Relaxed structures from a DFT study of C on Si's site next to interstitial H in Si (Fd-3m)

They can include metastable forms and reference structures, such as a clean host or a free molecule. Learned potentials proposed many of the starting structures, and made any amorphous part.

A periodic cell (CHSi511, charge -1), relaxed in r2SCAN:
513
Lattice="21.7769 0 0 0 0 21.7769 0 -21.7769 0" pbc="T T T"
Si 16.333 -21.773 -0.001
Si 21.774 -21.772 0.003
Si 2.717 -19.051 0.003
Si 13.601 -19.053 0.002
Si 19.045 -19.048 0.012
Si 10.882 -16.333 -0.001
Si 16.325 -16.328 0.007
Si 21.771 -16.322 0.012
Si 2.719 -13.611 -0.001
Si 8.161 -13.612 -0.002
Si 13.606 -13.609 0.001
Si 19.051 -13.603 0.007
Si -0.001 -10.879 0.002
Si 16.331 -10.884 0.001
Si 19.056 -8.16 -0.001
Si 1.359 -20.414 1.365
Si 6.801 -20.417 1.359
Si 12.239 -20.418 1.356
Si 17.689 -20.415 1.37
Si 4.08 -17.694 1.364
Si 9.521 -17.698 1.357
Si 14.966 -17.695 1.366
Si 20.413 -17.691 1.37
Si 1.359 -14.967 1.37
Si 6.801 -14.977 1.358
Si 12.245 -14.973 1.361
Si 17.692 -14.97 1.368
Si 4.082 -12.254 1.356
Si 9.525 -12.252 1.359
Si 14.971 -12.249 1.362
Si 20.417 -12.244 1.366
Si 1.363 -9.518 1.356
Si 6.805 -9.529 1.355
Si 12.249 -9.527 1.358
Si 17.695 -9.524 1.361
Si 4.083 -6.802 1.356
Si 9.528 -6.807 1.353
Si 14.974 -6.803 1.358
Si 20.42 -6.8 1.357
Si 1.362 -4.079 1.359
Si 6.802 -4.081 1.354
Si 12.251 -4.083 1.355
Si 17.699 -4.079 1.358
Si 4.081 -1.359 1.36
Si 9.523 -1.361 1.356
Si 14.976 -1.361 1.356
Si 20.416 -1.358 1.364
Si 19.056 -21.775 2.728
Si -0.001 -19.054 2.729
Si 5.441 -19.056 2.724
Si 10.883 -19.057 2.721
Si 16.331 -19.053 2.731
Si 2.72 -16.334 2.728
Si 8.161 -16.337 2.721
Si 13.607 -16.333 2.726
Si 19.054 -16.331 2.732
Si -0.001 -13.608 2.731
Si 5.441 -13.616 2.722
Si 10.885 -13.612 2.722
Si 16.331 -13.609 2.726
Si 2.72 -10.896 2.714
Si 8.164 -10.891 2.719
Si 13.61 -10.888 2.722
Si 19.055 -10.885 2.725
Si 0.002 -8.161 2.721
Si 5.443 -8.169 2.714
Si 10.889 -8.167 2.719
Si 16.335 -8.163 2.722
Si 2.723 -5.442 2.72
Si 8.167 -5.445 2.712
Si 13.613 -5.442 2.719
Si 19.06 -5.439 2.721
Si 0.002 -2.72 2.724
Si 5.443 -2.722 2.72
Si 10.891 -2.721 2.714
Si 16.338 -2.719 2.722
Si 2.722 0 2.725
Si 8.164 -0.001 2.72
Si 13.618 0.002 2.715
Si 4.083 -20.418 4.088
Si 9.525 -20.418 4.084
Si 14.977 -20.418 4.093
Si 20.419 -20.418 4.093
Si 1.363 -17.697 4.092
Si 6.802 -17.697 4.087
Si 12.247 -17.698 4.085
Si 17.696 -17.696 4.094
Si 4.082 -14.976 4.09
Si 9.525 -14.977 4.082
Si 14.971 -14.973 4.087
Si 20.419 -14.974 4.094
Si 1.363 -12.254 4.093
Si 6.805 -12.256 4.081
Si 12.249 -12.252 4.083
Si 17.695 -12.249 4.087
Si 4.084 -9.541 4.07
Si 9.528 -9.53 4.08
Si 14.974 -9.527 4.083
Si 20.42 -9.526 4.085
Si 1.363 -6.803 4.084
Si 6.808 -6.809 4.074
Si 12.252 -6.806 4.08
Si 17.699 -6.804 4.082
Si 4.084 -4.083 4.083
Si 9.531 -4.086 4.074
Si 14.978 -4.083 4.081
Si 20.419 -4.081 4.087
Si 1.363 -1.362 4.088
Si 6.805 -1.363 4.083
Si 12.262 -1.362 4.071
Si 17.698 -1.361 4.09
Si 8.161 -19.06 5.449
Si 13.611 -19.057 5.449
Si 10.886 -16.338 5.446
Si 8.164 -13.617 5.444
Si 13.61 -13.612 5.447
Si 0.002 -10.889 5.449
Si 5.443 -10.896 5.441
Si 10.889 -10.891 5.444
Si 16.335 -10.888 5.447
Si 2.725 -8.184 5.426
Si 8.167 -8.17 5.44
Si 13.613 -8.167 5.444
Si 19.06 -8.164 5.446
Si 5.449 -5.451 5.436
Si 0.005 -5.439 5.449
Si 10.892 -5.445 5.44
Si 16.34 -5.443 5.444
Si 2.726 -2.722 5.449
Si 8.172 -2.727 5.435
Si 13.618 -2.721 5.441
Si 5.444 -0.004 5.449
Si 10.905 -0.003 5.428
Si 2.723 -19.061 5.454
Si 19.062 -19.057 5.458
Si 0.002 -16.34 5.458
Si 5.44 -16.34 5.453
Si 16.333 -16.333 5.451
Si 2.72 -13.625 5.46
Si 19.056 -13.611 5.45
Si 19.062 -2.718 5.453
Si 0.006 -0.001 5.454
Si 16.348 0.002 5.46
Si 1.369 -20.424 6.822
Si 6.805 -20.424 6.813
Si 12.248 -20.418 6.807
Si 17.72 -20.422 6.834
Si 4.085 -17.707 6.821
Si 9.524 -17.699 6.808
Si 14.975 -17.698 6.811
Si 20.425 -17.703 6.825
Si 1.366 -14.998 6.834
Si 6.803 -14.977 6.809
Si 12.25 -14.977 6.807
Si 17.696 -14.974 6.812
Si 4.083 -12.254 6.809
Si 9.528 -12.257 6.804
Si 14.974 -12.252 6.808
Si 20.42 -12.253 6.811
Si 1.363 -9.527 6.807
Si 6.808 -9.536 6.801
Si 12.252 -9.53 6.804
Si 17.699 -9.528 6.807
Si 4.089 -6.833 6.778
Si 9.531 -6.809 6.802
Si 14.979 -6.807 6.804
Si 20.42 -6.802 6.808
Si 1.368 -4.084 6.812
Si 6.81 -4.088 6.796
Si 12.258 -4.086 6.801
Si 17.699 -4.082 6.809
Si 4.086 -1.365 6.813
Si 9.553 -1.368 6.779
Si 14.976 -1.361 6.809
Si 20.428 -1.363 6.82
Si 2.735 -5.479 8.13
Si 8.199 -0.013 8.133
Si 19.098 -21.775 8.21
Si 0.012 -19.066 8.193
Si 5.435 -19.073 8.186
Si 10.883 -19.06 8.171
Si 16.34 -19.058 8.174
Si 2.72 -16.375 8.21
Si 8.161 -16.341 8.171
Si 13.611 -16.337 8.171
Si 19.059 -16.336 8.174
Si 0.003 -13.617 8.174
Si 5.44 -13.618 8.171
Si 10.888 -13.617 8.168
Si 16.334 -13.612 8.171
Si 2.723 -10.89 8.168
Si 8.167 -10.898 8.165
Si 13.613 -10.891 8.168
Si 19.059 -10.889 8.171
Si 0.005 -8.161 8.171
Si 5.449 -8.175 8.16
Si 10.892 -8.17 8.165
Si 16.34 -8.166 8.168
Si 8.17 -5.448 8.162
Si 13.62 -5.445 8.165
Si 19.063 -5.439 8.171
Si 0.018 -2.714 8.185
Si 5.454 -2.732 8.16
Si 10.897 -2.727 8.16
Si 16.341 -2.718 8.171
Si 2.728 -0.007 8.187
Si 13.612 -0.001 8.169
Si 9.52 -20.424 9.527
Si 14.973 -20.417 9.532
Si 6.799 -17.704 9.533
Si 12.245 -17.697 9.53
Si 17.703 -17.701 9.537
Si 4.08 -14.981 9.536
Si 9.523 -14.977 9.529
Si 14.974 -14.977 9.532
Si 20.423 -14.981 9.537
Si 1.362 -12.251 9.531
Si 6.803 -12.256 9.53
Si 12.251 -12.256 9.527
Si 17.699 -12.252 9.531
Si 4.084 -9.527 9.527
Si 9.531 -9.536 9.524
Si 14.978 -9.529 9.527
Si 20.419 -9.523 9.53
Si 1.368 -6.798 9.526
Si 6.81 -6.814 9.523
Si 12.258 -6.809 9.525
Si 17.699 -6.801 9.529
Si 4.089 -4.124 9.485
Si 9.536 -4.088 9.522
Si 14.978 -4.081 9.53
Si 20.426 -4.078 9.533
Si 6.844 -1.367 9.488
Si 12.249 -1.363 9.528
Si 17.703 -1.358 9.536
Si 4.084 -20.436 9.565
Si 20.482 -20.429 9.599
Si 1.373 -17.759 9.599
Si 1.379 -1.364 9.565
Si 2.765 -2.772 10.84
Si 5.489 -0.046 10.843
Si 16.337 -21.775 10.894
Si 8.146 -19.073 10.897
Si 13.608 -19.056 10.891
Si 19.068 -19.06 10.902
Si 0.005 -16.345 10.902
Si 5.437 -16.343 10.895
Si 10.879 -16.34 10.893
Si 16.337 -16.337 10.894
Si 2.72 -13.614 10.894
Si 8.162 -13.618 10.893
Si 13.61 -13.616 10.892
Si 19.059 -13.615 10.894
Si 0.002 -10.886 10.891
Si 5.444 -10.89 10.889
Si 10.891 -10.896 10.889
Si 16.338 -10.889 10.892
Si 2.726 -8.161 10.888
Si 8.173 -8.175 10.883
Si 13.618 -8.169 10.889
Si 19.062 -8.157 10.892
Si 10.896 -5.451 10.884
Si 0.018 -5.426 10.897
Si 5.454 -5.448 10.878
Si 16.341 -5.439 10.892
Si 8.172 -2.732 10.879
Si 13.612 -2.722 10.889
Si 19.066 -2.715 10.895
Si 10.884 -0.004 10.888
Si 0.095 -21.77 11.006
Si 2.715 -19.148 11.005
Si 4.256 -1.544 12.076
Si 6.767 -20.436 12.248
Si 12.244 -20.418 12.249
Si 9.511 -17.707 12.248
Si 9.524 -12.254 12.25
Si 1.363 -9.522 12.249
Si 6.805 -9.527 12.248
Si 12.263 -9.541 12.248
Si 17.698 -9.521 12.25
Si 4.087 -6.797 12.246
Si 9.555 -6.833 12.243
Si 14.976 -6.802 12.25
Si 20.428 -6.79 12.247
Si 6.848 -4.124 12.243
Si 12.249 -4.083 12.248
Si 1.379 -4.047 12.246
Si 9.519 -1.365 12.247
Si 17.695 -20.413 12.258
Si 4.074 -17.701 12.258
Si 14.968 -17.694 12.252
Si 20.415 -17.693 12.266
Si 1.358 -14.973 12.259
Si 6.796 -14.981 12.253
Si 12.242 -14.976 12.25
Si 17.695 -14.973 12.256
Si 4.081 -12.25 12.251
Si 14.976 -12.254 12.25
Si 20.416 -12.246 12.252
Si 17.703 -4.074 12.252
Si 14.972 -1.359 12.251
Si 20.423 -1.352 12.258
Si 1.438 -20.491 12.544
H 3.086 -0.36 13.246
Si 19.059 -21.765 13.621
Si 5.327 -19.148 13.617
Si 10.878 -19.061 13.61
Si 16.329 -19.051 13.615
Si 8.122 -16.375 13.613
Si 2.711 -16.336 13.622
Si 13.604 -16.334 13.612
Si 19.052 -16.329 13.621
Si 5.438 -13.614 13.613
Si 10.872 -13.625 13.612
Si 16.333 -13.611 13.614
Si 21.774 -13.607 13.615
Si 2.722 -10.885 13.61
Si 8.164 -10.89 13.609
Si 13.618 -10.896 13.612
Si 19.056 -10.882 13.612
Si 0.006 -8.156 13.609
Si 5.444 -8.161 13.606
Si 10.906 -8.184 13.607
Si 16.348 -8.15 13.612
Si 8.202 -5.479 13.597
Si 2.729 -5.423 13.603
Si 13.612 -5.442 13.609
Si 19.098 -5.4 13.612
Si 5.493 -2.772 13.567
Si 10.884 -2.722 13.607
Si 16.337 -2.716 13.612
Si 0.095 -2.604 13.615
Si 8.145 -0.007 13.604
Si 13.607 0 13.611
Si 21.758 -19.036 13.656
C 2.428 -21.478 13.904
Si 3.789 -20.491 14.895
Si 1.44 -1.067 14.892
Si 9.51 -20.424 14.963
Si 14.967 -20.414 14.973
Si 20.383 -20.385 15.003
Si 6.734 -17.759 14.959
Si 1.329 -17.661 15.003
Si 12.24 -17.697 14.97
Si 17.678 -17.68 14.979
Si 4.074 -14.973 14.975
Si 9.498 -14.998 14.966
Si 14.962 -14.967 14.973
Si 20.403 -14.956 14.979
Si 6.801 -12.251 14.97
Si 12.24 -12.254 14.969
Si 1.359 -12.245 14.973
Si 17.689 -12.24 14.973
Si 4.084 -9.522 14.969
Si 9.525 -9.527 14.969
Si 14.977 -9.518 14.969
Si 20.419 -9.518 14.97
Si 1.369 -6.788 14.963
Si 6.806 -6.798 14.964
Si 12.248 -6.803 14.969
Si 17.72 -6.776 14.965
Si 9.521 -4.084 14.964
Si 14.973 -4.079 14.97
Si 4.086 -4.047 14.953
Si 20.483 -4.011 14.958
Si 6.767 -1.364 14.953
Si 12.244 -1.362 14.969
Si 17.695 -1.352 14.974
Si 5.326 -21.77 16.238
Si 2.717 -2.604 16.237
Si 16.329 -21.772 16.335
Si 21.76 -21.731 16.349
Si 8.14 -19.066 16.32
Si 13.603 -19.054 16.333
Si 5.43 -16.345 16.328
Si 10.874 -16.34 16.33
Si 16.32 -16.322 16.338
Si 2.717 -13.607 16.336
Si 8.158 -13.617 16.329
Si 13.601 -13.608 16.334
Si 19.045 -13.597 16.338
Si -0.001 -10.881 16.333
Si 5.442 -10.886 16.331
Si 10.884 -10.889 16.33
Si 16.33 -10.879 16.334
Si 2.723 -8.156 16.326
Si 8.162 -8.161 16.327
Si 13.611 -8.161 16.33
Si 19.062 -8.152 16.33
Si 0.012 -5.417 16.32
Si 5.436 -5.426 16.314
Si 10.884 -5.439 16.327
Si 16.34 -5.436 16.329
Si 8.148 -2.714 16.314
Si 13.608 -2.72 16.331
Si 19.068 -2.708 16.327
Si 10.878 -0.001 16.326
Si 2.676 -19.036 16.351
Si 19.025 -19.033 16.354
Si 21.755 -16.302 16.354
Si 6.733 -20.429 17.627
Si 1.374 -4.011 17.626
Si 1.33 -20.385 17.726
Si 12.24 -20.417 17.69
Si 17.678 -20.408 17.706
Si 4.067 -17.693 17.694
Si 9.507 -17.703 17.684
Si 14.962 -17.691 17.696
Si 20.401 -17.678 17.708
Si 1.353 -14.956 17.706
Si 6.795 -14.981 17.686
Si 12.238 -14.974 17.691
Si 17.685 -14.963 17.698
Si 9.522 -12.253 17.689
Si 4.08 -12.246 17.693
Si 14.966 -12.244 17.693
Si 20.413 -12.24 17.696
Si 1.363 -9.518 17.69
Si 6.803 -9.523 17.69
Si 12.248 -9.526 17.689
Si 17.696 -9.516 17.69
Si 4.085 -6.79 17.681
Si 9.524 -6.802 17.689
Si 14.975 -6.8 17.689
Si 20.426 -6.785 17.684
Si 6.799 -4.078 17.684
Si 12.245 -4.081 17.69
Si 17.703 -4.074 17.686
Si 4.074 -1.352 17.686
Si 9.512 -1.363 17.681
Si 14.968 -1.358 17.693
Si 20.416 -1.345 17.693
Si 8.122 -21.775 19.011
Si 5.431 -19.06 19.041
Si 10.874 -19.057 19.047
Si 5.439 -13.615 19.05
Si 8.162 -10.889 19.05
Si 0.003 -8.152 19.047
Si 5.44 -8.157 19.047
Si 10.886 -8.164 19.049
Si 2.72 -5.4 19.011
Si 8.161 -5.439 19.046
Si 13.611 -5.439 19.05
Si 0.005 -2.708 19.041
Si 5.437 -2.715 19.043
Si 10.879 -2.718 19.047
Si 16.337 -2.716 19.05
Si 2.711 -21.765 19.05
Si 13.604 -21.775 19.053
Si 19.052 -21.765 19.057
Si 16.32 -19.048 19.064
Si 21.756 -19.033 19.084
Si 2.711 -16.329 19.057
Si 8.158 -16.336 19.051
Si 13.6 -16.331 19.055
Si 19.043 -16.32 19.066
Si 10.882 -13.611 19.053
Si 16.326 -13.603 19.058
Si 21.771 -13.597 19.064
Si 2.72 -10.882 19.053
Si 13.607 -10.885 19.054
Si 19.054 -10.877 19.055
Si 16.333 -8.16 19.053
Si 19.059 -5.436 19.05
Si 4.074 -20.413 20.414
Si 9.498 -20.422 20.389
Si 14.962 -20.415 20.42
Si 20.403 -20.408 20.431
Si 1.353 -17.68 20.431
Si 6.795 -17.701 20.406
Si 12.238 -17.696 20.413
Si 17.685 -17.688 20.424
Si 4.077 -14.973 20.414
Si 9.52 -14.974 20.413
Si 14.965 -14.97 20.417
Si 20.411 -14.963 20.424
Si 6.801 -12.252 20.411
Si 1.359 -12.24 20.42
Si 12.246 -12.249 20.414
Si 17.692 -12.242 20.417
Si 4.082 -9.52 20.411
Si 9.525 -9.528 20.41
Si 14.971 -9.524 20.414
Si 20.419 -9.516 20.413
Si 1.367 -6.776 20.389
Si 6.803 -6.801 20.41
Si 12.25 -6.804 20.41
Si 17.697 -6.798 20.413
Si 4.08 -4.074 20.406
Si 9.523 -4.082 20.41
Si 14.974 -4.079 20.41
Si 20.423 -4.074 20.406
Si 1.358 -1.352 20.414
Si 6.796 -1.358 20.406
Si 12.242 -1.361 20.411
Si 17.695 -1.355 20.414
Si 5.438 -21.775 21.772
Si 8.158 -19.058 21.769
Si 5.438 -16.337 21.772
Si 5.441 -10.889 21.771
Si 10.885 -10.888 21.775
Si 8.165 -8.166 21.77
Si 13.61 -8.163 21.774
Si 2.72 -8.15 21.761
Si 0.003 -5.436 21.769
Si 5.44 -5.439 21.768
Si 10.888 -5.443 21.77
Si 16.334 -5.439 21.775
Si 2.72 -2.716 21.773
Si 8.161 -2.718 21.768
Si 13.611 -2.719 21.771
Si 19.06 -2.716 21.772
Si 10.872 0.002 21.761
